Relaxed structures: NiIn with Zn on 4 of 12 Ni sites and Al on 1 of 12 In sites

The cell and atoms relaxed within their starting symmetry. The learned potential PET-MAD chose the sites of any additives.

The crystal (AlIn11Ni8Zn4), relaxed in r2SCAN:
{"group": "Cm", "cell": {"a": 10.356, "b": 8.816, "c": 10.356, "beta": 116.22}, "sites": [["Al", "2a", 0.3998, 0, 0.8485], ["In", "2a", 0.0911, 0, 0.152], ["In", "2a", 0.0947, 0.5, 0.1485], ["In", "2a", 0.0972, 0, 0.6598], ["In", "2a", 0.1007, 0.5, 0.6565], ["In", "2a", 0.4033, 0, 0.3458], ["In", "2a", 0.4048, 0.5, 0.3469], ["In", "2a", 0.4084, 0.5, 0.8427], ["In", "4b", 0.2491, 0.2464, 0.9999], ["In", "4b", 0.2502, 0.2476, 0.5006], ["Ni", "4b", 0.0009, 0.2502, 0.5014], ["Ni", "4b", 0.2488, 0.2499, 0.2495], ["Ni", "4b", 0.2557, 0.2415, 0.7536], ["Ni", "4b", 0.4959, 0.2416, 0.994], ["Zn", "4b", 0.4995, 0.2389, 0.7509], ["Zn", "4b", 0.4999, 0.2494, 0.2496]]}
